Relaxed point defects in ThMg2Te4 (Pnma)

Each is one defect in a periodic cell, named by the atoms that it adds and removes. Nearby atoms may have rearranged, and its site needn't be the most stable one. Unless it was free, the lattice is the bulk crystal's, which may come from another functional.

Th in place of one Te atom (Mg24Te47Th13, charge +2), relaxed in r2SCAN+rVV10:
84
Lattice="0 -12.7873 0 -12.9951 0 0 0 0 -14.8684" pbc="T T T"
Te -11.348 -9.529 -14.301
Te -11.36 -1.126 -14.328
Te -11.426 -5.355 -14.198
Mg -3.828 -11.748 -13.851
Te -7.812 -5.338 -13.789
Te -7.727 -9.761 -13.567
Te -7.762 -0.934 -13.627
Mg -1.068 -9.511 -13.39
Mg -1.201 -5.342 -13.367
Mg -1.049 -1.175 -13.383
Mg -5.764 -7.378 -13.059
Mg -5.777 -3.314 -13.066
Th -10.014 -11.735 -12.437
Th -9.807 -7.49 -12.388
Th -9.866 -3.193 -12.401
Te -3.848 -5.328 -12.167
Te -3.899 -9.612 -12.125
Te -3.83 -1.109 -12.133
Te -0.388 -11.732 -11.743
Te -0.576 -7.459 -11.618
Te -0.513 -3.235 -11.624
Th -6.256 -11.811 -11.4
Te -7.053 -7.491 -10.588
Te -7.108 -3.08 -10.631
Te -10.38 -9.625 -10.041
Te -10.321 -5.346 -10.033
Te -10.415 -1.059 -10.045
Th -2.956 -11.742 -9.776
Th -3.328 -7.473 -9.818
Th -3.27 -3.201 -9.802
Mg -12.228 -7.424 -9.157
Mg -12.244 -11.727 -9.125
Mg -12.219 -3.27 -9.133
Mg -7.676 -5.271 -8.904
Mg -7.892 -9.575 -8.767
Mg -7.905 -0.958 -8.816
Te -5.055 -9.843 -8.39
Te -1.268 -9.485 -8.387
Te -1.304 -5.346 -8.435
Te -1.235 -1.183 -8.383
Te -5.026 -0.865 -8.391
Te -4.93 -5.312 -8.03
Te -8.167 -11.708 -6.778
Te -8.128 -7.446 -6.784
Te -8.145 -3.156 -6.802
Te -11.734 -11.71 -6.334
Te -11.699 -7.448 -6.339
Te -11.706 -3.206 -6.319
Mg -5.37 -11.709 -6.015
Mg -5.413 -7.407 -5.889
Mg -5.411 -3.211 -5.927
Mg -0.777 -5.328 -5.655
Mg -0.747 -9.582 -5.619
Mg -0.751 -1.051 -5.614
Th -9.688 -5.32 -4.953
Te -2.707 -11.711 -4.869
Th -9.703 -9.584 -4.931
Th -9.713 -1.047 -4.939
Te -2.723 -7.445 -4.834
Te -2.721 -3.201 -4.838
Te -6.036 -9.581 -4.258
Te -6.021 -1.055 -4.269
Te -6.037 -5.304 -4.171
Te -12.529 -5.331 -3.193
Te -12.525 -9.59 -3.145
Te -12.532 -1.048 -3.142
Te -9.143 -11.712 -2.575
Te -9.212 -7.446 -2.571
Te -9.214 -3.182 -2.585
Th -3.236 -9.569 -2.524
Th -3.224 -1.077 -2.526
Th -3.26 -5.326 -2.425
Mg -7.308 -9.522 -1.684
Mg -7.325 -5.319 -1.716
Mg -7.302 -1.126 -1.711
Mg -11.75 -11.711 -1.479
Mg -11.894 -7.423 -1.465
Mg -11.896 -3.236 -1.477
Te -5.299 -11.718 -1.224
Te -5.288 -7.495 -0.993
Te -5.271 -3.145 -0.998
Te -1.609 -11.712 -0.646
Te -1.686 -7.464 -0.622
Te -1.678 -3.202 -0.621

Th in place of one Te atom (Mg24Te47Th13, charge +4, atomic moments summing to 1 μB), loosely relaxed in r2SCAN+rVV10:
84
Lattice="0 -12.7873 0 -12.9951 0 0 0 0 -14.8684" pbc="T T T"
Te -11.425 -1.106 -14.385
Te -11.384 -9.428 -14.343
Te -11.389 -5.369 -14.244
Mg -3.845 -11.622 -13.868
Te -7.796 -5.31 -13.807
Te -7.889 -1.047 -13.836
Te -7.676 -9.868 -13.461
Mg -1.127 -5.306 -13.377
Mg -1.08 -1.106 -13.435
Mg -1.098 -9.441 -13.332
Mg -5.713 -3.386 -13.167
Mg -5.728 -7.387 -13.071
Th -10.143 -11.654 -12.626
Th -9.936 -3.198 -12.476
Th -9.72 -7.479 -12.417
Te -3.778 -5.281 -12.183
Te -3.879 -1.074 -12.22
Te -3.859 -9.537 -12.131
Te -0.445 -11.706 -11.726
Te -0.522 -7.39 -11.593
Te -0.41 -3.142 -11.641
Th -6.738 -12.786 -11.191
Te -7.091 -3.089 -10.688
Te -6.974 -7.361 -10.579
Te -10.06 -0.841 -10.158
Te -10.259 -9.628 -10.087
Te -10.278 -5.294 -10.047
Th -3.119 -11.676 -9.812
Th -3.317 -7.418 -9.813
Th -3.199 -3.183 -9.816
Mg -12.194 -11.654 -9.166
Mg -12.142 -7.445 -9.178
Mg -12.231 -3.317 -9.116
Mg -7.684 -5.281 -8.811
Mg -7.825 -9.319 -8.695
Te -1.268 -5.321 -8.455
Te -1.235 -1.07 -8.457
Te -1.273 -9.514 -8.446
Te -5.074 -0.905 -8.378
Mg -7.957 -1.315 -8.347
Te -5.032 -9.697 -8.213
Te -4.897 -5.229 -8.055
Te -8.119 -11.696 -6.825
Te -8.134 -7.366 -6.699
Te -8.112 -3.332 -6.594
Te -11.713 -11.709 -6.362
Te -11.738 -7.475 -6.361
Te -11.729 -3.164 -6.346
Mg -5.378 -11.63 -5.925
Mg -5.378 -7.477 -5.922
Mg -5.325 -3.288 -5.839
Mg -0.808 -5.347 -5.68
Mg -0.767 -1.025 -5.66
Mg -0.779 -9.6 -5.648
Te -2.709 -11.697 -4.868
Th -9.698 -9.58 -4.913
Te -2.715 -7.464 -4.85
Th -9.847 -5.36 -4.865
Th -9.766 -1.054 -4.9
Te -2.662 -3.197 -4.84
Te -5.977 -1.063 -4.313
Te -6.115 -9.557 -4.188
Te -5.96 -5.383 -4.149
Te -12.519 -9.583 -3.186
Te -12.619 -5.318 -3.186
Te -12.582 -1.035 -3.159
Te -9.14 -11.727 -2.581
Te -9.238 -3.202 -2.577
Th -3.282 -9.567 -2.525
Te -9.227 -7.459 -2.537
Th -3.177 -1.072 -2.523
Th -3.219 -5.333 -2.428
Mg -7.268 -1.168 -1.835
Mg -7.308 -5.342 -1.742
Mg -7.318 -9.544 -1.566
Mg -11.778 -11.681 -1.525
Mg -11.937 -7.418 -1.506
Mg -11.924 -3.223 -1.493
Te -5.314 -11.761 -1.228
Te -5.256 -3.156 -1.066
Te -5.29 -7.496 -0.977
Te -1.616 -11.669 -0.648
Te -1.703 -7.472 -0.618
Te -1.674 -3.189 -0.584

Th in place of one Te atom (Mg24Te47Th13, charge +6), loosely relaxed in r2SCAN+rVV10:
84
Lattice="0 -12.7873 0 -12.9951 0 0 0 0 -14.8684" pbc="T T T"
Te -11.312 -1.055 -14.363
Te -11.444 -9.495 -14.232
Te -11.424 -5.384 -14.241
Te -7.831 -9.595 -13.787
Te -7.799 -5.254 -13.765
Te -7.725 -1 -13.634
Mg -0.959 -1.04 -13.406
Mg -1.195 -9.513 -13.325
Mg -1.149 -5.373 -13.316
Mg -5.761 -11.46 -13.247
Mg -5.757 -3.37 -13.164
Mg -5.696 -7.429 -13.131
Th -10.002 -11.677 -12.441
Th -9.792 -7.416 -12.442
Th -9.97 -3.2 -12.44
Te -3.639 -1.043 -12.273
Te -3.853 -9.612 -12.186
Te -3.82 -5.25 -12.188
Te -0.379 -11.679 -11.657
Te -0.361 -3.192 -11.644
Te -0.657 -7.452 -11.548
Mg -6.012 -0.995 -11.088
Te -6.889 -7.382 -10.654
Te -7.32 -11.527 -10.533
Te -7.3 -3.213 -10.497
Te -10.333 -9.495 -10.091
Te -10.315 -5.353 -10.059
Te -10.436 -1.066 -10.093
Th -3.024 -11.655 -9.866
Th -3.001 -3.21 -9.855
Th -3.427 -7.422 -9.824
Mg -12.193 -7.425 -9.157
Mg -12.166 -11.617 -9.102
Mg -12.17 -3.293 -9.079
Mg -7.714 -9.287 -8.873
Mg -7.679 -5.46 -8.819
Te -1.203 -9.586 -8.352
Te -1.26 -5.388 -8.402
Te -1.096 -0.982 -8.372
Te -4.763 -1.03 -8.285
Th -7.893 -0.842 -8.223
Te -4.937 -9.665 -8.041
Te -4.894 -5.188 -8.045
Te -10.232 -11.781 -6.861
Te -8.168 -7.463 -6.755
Te -8.483 -3.428 -6.787
Te -11.712 -7.508 -6.307
Te -11.892 -3.247 -6.241
Mg -5.099 -11.451 -5.865
Mg -5.444 -7.341 -5.949
Mg -5.584 -3.178 -5.943
Mg -0.943 -9.273 -5.59
Mg -0.907 -5.339 -5.595
Mg -1.027 -1.342 -5.604
Te -6.78 -0.72 -5.059
Th -9.847 -5.415 -4.803
Te -2.631 -11.728 -4.696
Th -9.585 -9.498 -4.721
Te -2.861 -7.395 -4.735
Te -2.975 -3.125 -4.696
Th -9.974 -1.242 -4.63
Te -6.221 -9.51 -4.242
Te -6.182 -5.251 -4.198
Te -12.453 -9.724 -3.332
Te -12.718 -0.997 -3.153
Te -12.64 -5.345 -3.127
Te -9.239 -11.763 -2.477
Th -3.322 -9.58 -2.391
Te -9.24 -7.429 -2.401
Th -3.303 -5.293 -2.355
Te -9.19 -3.246 -2.43
Th -2.979 -1.042 -2.24
Mg -7.324 -9.612 -1.672
Mg -7.297 -5.355 -1.669
Mg -7.329 -1.041 -1.698
Mg -11.99 -7.553 -1.524
Mg -11.904 -11.644 -1.393
Mg -11.911 -3.231 -1.449
Te -5.272 -11.82 -1.182
Te -5.253 -3.019 -1.119
Te -5.317 -7.449 -1.041
Te -1.723 -7.485 -0.633
Te -1.645 -11.6 -0.505
Te -1.628 -3.245 -0.495

Th in place of one Te atom (Mg24Te47Th13, charge +3, atomic moments summing to 0.4 μB), relaxed in r2SCAN+rVV10:
84
Lattice="0 -12.7873 0 -12.9951 0 0 0 0 -14.8684" pbc="T T T"
Te -11.376 -1.143 -14.354
Te -11.354 -9.498 -14.312
Te -11.406 -5.366 -14.191
Mg -3.787 -11.742 -13.893
Te -7.811 -5.324 -13.795
Te -7.792 -0.946 -13.665
Te -7.722 -9.807 -13.504
Mg -1.076 -9.513 -13.397
Mg -1.184 -5.346 -13.373
Mg -1.048 -1.172 -13.396
Mg -5.771 -7.381 -13.08
Mg -5.769 -3.322 -13.099
Th -10.055 -11.741 -12.519
Th -9.756 -7.486 -12.401
Th -9.876 -3.184 -12.417
Te -3.843 -5.329 -12.184
Te -3.849 -1.104 -12.165
Te -3.993 -9.686 -12.104
Te -0.403 -11.729 -11.743
Te -0.622 -7.47 -11.608
Te -0.512 -3.229 -11.626
Th -6.344 -11.979 -11.31
Te -7.087 -2.99 -10.661
Te -7.014 -7.432 -10.575
Te -10.321 -9.661 -10.073
Te -10.31 -5.342 -10.055
Te -10.369 -1.019 -10.068
Th -2.978 -11.757 -9.777
Th -3.371 -7.468 -9.823
Th -3.257 -3.217 -9.802
Mg -12.219 -7.439 -9.175
Mg -12.233 -11.722 -9.132
Mg -12.202 -3.264 -9.145
Mg -7.671 -5.212 -8.914
Mg -7.908 -9.414 -8.676
Mg -7.934 -1.078 -8.669
Te -1.298 -5.361 -8.455
Te -5.098 -9.866 -8.401
Te -1.287 -9.493 -8.397
Te -1.218 -1.178 -8.395
Te -5.03 -0.892 -8.369
Te -4.929 -5.297 -8.032
Te -8.151 -11.692 -6.784
Te -8.119 -7.387 -6.732
Te -8.128 -3.193 -6.744
Te -11.717 -7.457 -6.354
Te -11.734 -11.707 -6.337
Te -11.723 -3.194 -6.333
Mg -5.364 -11.7 -5.996
Mg -5.4 -7.395 -5.864
Mg -5.38 -3.209 -5.907
Mg -0.782 -5.327 -5.672
Mg -0.75 -9.584 -5.625
Mg -0.752 -1.046 -5.616
Te -2.699 -11.709 -4.867
Th -9.716 -9.572 -4.924
Th -9.744 -5.318 -4.916
Th -9.731 -1.048 -4.927
Te -2.71 -7.439 -4.842
Te -2.699 -3.205 -4.836
Te -6.042 -9.578 -4.253
Te -6.018 -1.048 -4.269
Te -6.016 -5.293 -4.156
Te -12.525 -9.583 -3.15
Te -12.556 -5.333 -3.192
Te -12.535 -1.05 -3.143
Te -9.122 -11.707 -2.576
Te -9.21 -7.451 -2.553
Te -9.215 -3.178 -2.567
Th -3.231 -9.566 -2.53
Th -3.21 -1.081 -2.532
Th -3.249 -5.326 -2.427
Mg -7.287 -9.521 -1.672
Mg -7.316 -5.318 -1.717
Mg -7.285 -1.134 -1.721
Mg -11.735 -11.704 -1.499
Mg -11.901 -7.415 -1.47
Mg -11.901 -3.248 -1.483
Te -5.288 -11.722 -1.242
Te -5.28 -7.494 -1
Te -5.258 -3.145 -1.014
Te -1.58 -11.711 -0.669
Te -1.691 -7.469 -0.622
Te -1.673 -3.202 -0.619

Th in place of one Te atom (Mg24Te47Th13, charge +5, atomic moments summing to 0.5 μB), loosely relaxed in r2SCAN+rVV10:
84
Lattice="0 -12.7873 0 -12.9951 0 0 0 0 -14.8684" pbc="T T T"
Te -11.325 -1.051 -14.345
Te -11.447 -9.504 -14.237
Te -11.429 -5.377 -14.241
Te -7.825 -9.6 -13.789
Te -7.795 -5.261 -13.772
Te -7.726 -1 -13.638
Mg -0.982 -1.036 -13.401
Mg -1.198 -9.519 -13.328
Mg -1.16 -5.373 -13.324
Mg -5.772 -11.477 -13.223
Mg -5.699 -7.425 -13.129
Mg -5.771 -3.355 -13.146
Th -9.791 -7.419 -12.454
Th -9.998 -11.677 -12.436
Th -9.962 -3.2 -12.442
Te -3.671 -1.039 -12.26
Te -3.857 -9.619 -12.183
Te -3.828 -5.25 -12.188
Te -0.403 -11.68 -11.652
Te -0.671 -7.453 -11.551
Te -0.394 -3.196 -11.648
Mg -6.044 -0.996 -11.032
Te -6.896 -7.409 -10.651
Te -7.345 -11.528 -10.509
Te -7.306 -3.237 -10.499
Te -10.35 -9.483 -10.105
Te -10.32 -5.36 -10.066
Te -10.456 -1.073 -10.097
Th -3.053 -11.66 -9.849
Th -3.431 -7.428 -9.824
Th -3.035 -3.205 -9.845
Mg -12.204 -7.419 -9.159
Mg -12.171 -11.616 -9.105
Mg -12.182 -3.297 -9.097
Mg -7.742 -9.31 -8.848
Mg -7.678 -5.485 -8.82
Te -1.212 -9.586 -8.352
Te -1.273 -5.386 -8.415
Te -1.115 -0.979 -8.371
Te -4.796 -1.031 -8.265
Th -7.985 -0.851 -8.131
Te -4.943 -9.664 -8.036
Te -4.886 -5.208 -8.047
Te -10.23 -11.651 -6.883
Te -8.407 -3.508 -6.785
Te -8.165 -7.474 -6.744
Te -11.719 -7.481 -6.318
Te -11.87 -3.248 -6.279
Mg -5.091 -11.466 -5.864
Mg -5.443 -7.346 -5.941
Mg -5.567 -3.194 -5.944
Mg -0.923 -9.257 -5.594
Mg -0.876 -5.341 -5.611
Mg -0.995 -1.355 -5.605
Te -6.685 -0.756 -4.968
Th -9.852 -5.405 -4.785
Th -9.864 -1.235 -4.767
Te -2.613 -11.718 -4.708
Th -9.592 -9.489 -4.693
Te -2.85 -7.395 -4.74
Te -2.951 -3.133 -4.708
Te -6.201 -9.516 -4.238
Te -6.133 -5.256 -4.178
Te -12.467 -9.704 -3.317
Te -12.673 -1 -3.184
Te -12.655 -5.333 -3.123
Te -9.233 -11.761 -2.488
Th -3.321 -9.579 -2.395
Te -9.232 -7.41 -2.382
Th -3.298 -5.291 -2.359
Te -9.206 -3.221 -2.45
Th -2.967 -1.038 -2.268
Mg -7.341 -9.62 -1.682
Mg -7.316 -5.324 -1.683
Mg -7.327 -1.04 -1.733
Mg -11.981 -7.538 -1.521
Mg -11.906 -3.207 -1.468
Mg -11.895 -11.662 -1.419
Te -5.261 -11.82 -1.168
Te -5.243 -3.01 -1.112
Te -5.32 -7.443 -1.041
Te -1.718 -7.486 -0.632
Te -1.634 -11.605 -0.514
Te -1.624 -3.234 -0.501

Th in place of one Mg atom (Mg23Te48Th13, charge +2), relaxed in r2SCAN+rVV10:
84
Lattice="0 -12.7873 0 -12.9951 0 0 0 0 -14.8684" pbc="T T T"
Te -11.366 -5.333 -14.202
Te -11.359 -9.548 -14.114
Te -11.346 -1.104 -14.123
Te -7.767 -9.582 -13.813
Te -7.753 -5.329 -13.823
Te -7.769 -1.085 -13.81
Mg -1.159 -5.332 -13.401
Mg -1.217 -9.555 -13.318
Mg -1.209 -1.101 -13.324
Mg -5.713 -11.729 -13.135
Mg -5.709 -7.445 -13.101
Mg -5.712 -3.213 -13.099
Th -9.73 -7.426 -12.354
Th -9.682 -11.723 -12.305
Th -9.747 -3.234 -12.347
Te -3.851 -9.588 -12.239
Te -3.807 -5.33 -12.249
Te -3.846 -1.077 -12.241
Te -0.545 -11.724 -11.675
Te -0.507 -7.438 -11.66
Te -0.493 -3.221 -11.669
Te -6.931 -11.725 -10.62
Te -6.968 -7.454 -10.62
Te -6.976 -3.207 -10.621
Te -10.297 -9.589 -10.03
Te -10.307 -5.334 -10.01
Te -10.301 -1.072 -10.027
Th -3.342 -11.723 -9.876
Th -3.313 -7.455 -9.876
Th -3.307 -3.201 -9.878
Mg -12.236 -11.721 -9.21
Mg -12.237 -7.457 -9.199
Mg -12.241 -3.202 -9.197
Mg -7.625 -9.583 -8.917
Mg -7.628 -5.328 -8.91
Mg -7.625 -1.081 -8.916
Te -1.276 -9.6 -8.522
Te -1.274 -5.329 -8.492
Te -1.275 -1.058 -8.522
Te -4.864 -5.325 -8.057
Te -4.871 -9.58 -8.039
Te -4.87 -1.082 -8.042
Te -8.089 -11.726 -6.853
Te -8.1 -7.425 -6.815
Te -8.101 -3.232 -6.81
Te -11.715 -11.722 -6.391
Te -11.722 -7.467 -6.407
Te -11.724 -3.192 -6.405
Mg -5.329 -11.724 -5.957
Mg -5.331 -7.437 -5.958
Mg -5.328 -3.218 -5.956
Mg -0.829 -9.588 -5.754
Mg -0.829 -1.071 -5.754
Mg -0.784 -5.331 -5.704
Th -9.639 -9.574 -5.084
Th -9.649 -1.086 -5.085
Th -9.724 -5.33 -5.018
Te -2.685 -11.72 -4.793
Te -2.678 -7.473 -4.815
Te -2.674 -3.188 -4.816
Te -6.035 -9.573 -4.26
Te -6.025 -1.084 -4.257
Te -5.944 -5.328 -4.214
Te -12.485 -9.48 -3.287
Te -12.507 -1.171 -3.275
Te -12.527 -5.326 -3.215
Te -9.031 -11.725 -2.774
Te -9.197 -7.457 -2.654
Te -9.199 -3.193 -2.655
Th -3.301 -9.577 -2.472
Th -3.135 -5.331 -2.455
Th -3.287 -1.085 -2.472
Mg -7.286 -5.328 -1.785
Mg -7.236 -9.465 -1.746
Mg -7.233 -1.198 -1.745
Mg -11.818 -7.384 -1.451
Mg -11.818 -3.271 -1.45
Th -11.8 -11.715 -1.397
Te -5.321 -11.724 -1.087
Te -5.21 -7.428 -1.037
Te -5.205 -3.229 -1.036
Te -1.805 -11.719 -0.583
Te -1.595 -7.51 -0.645
Te -1.592 -3.155 -0.639
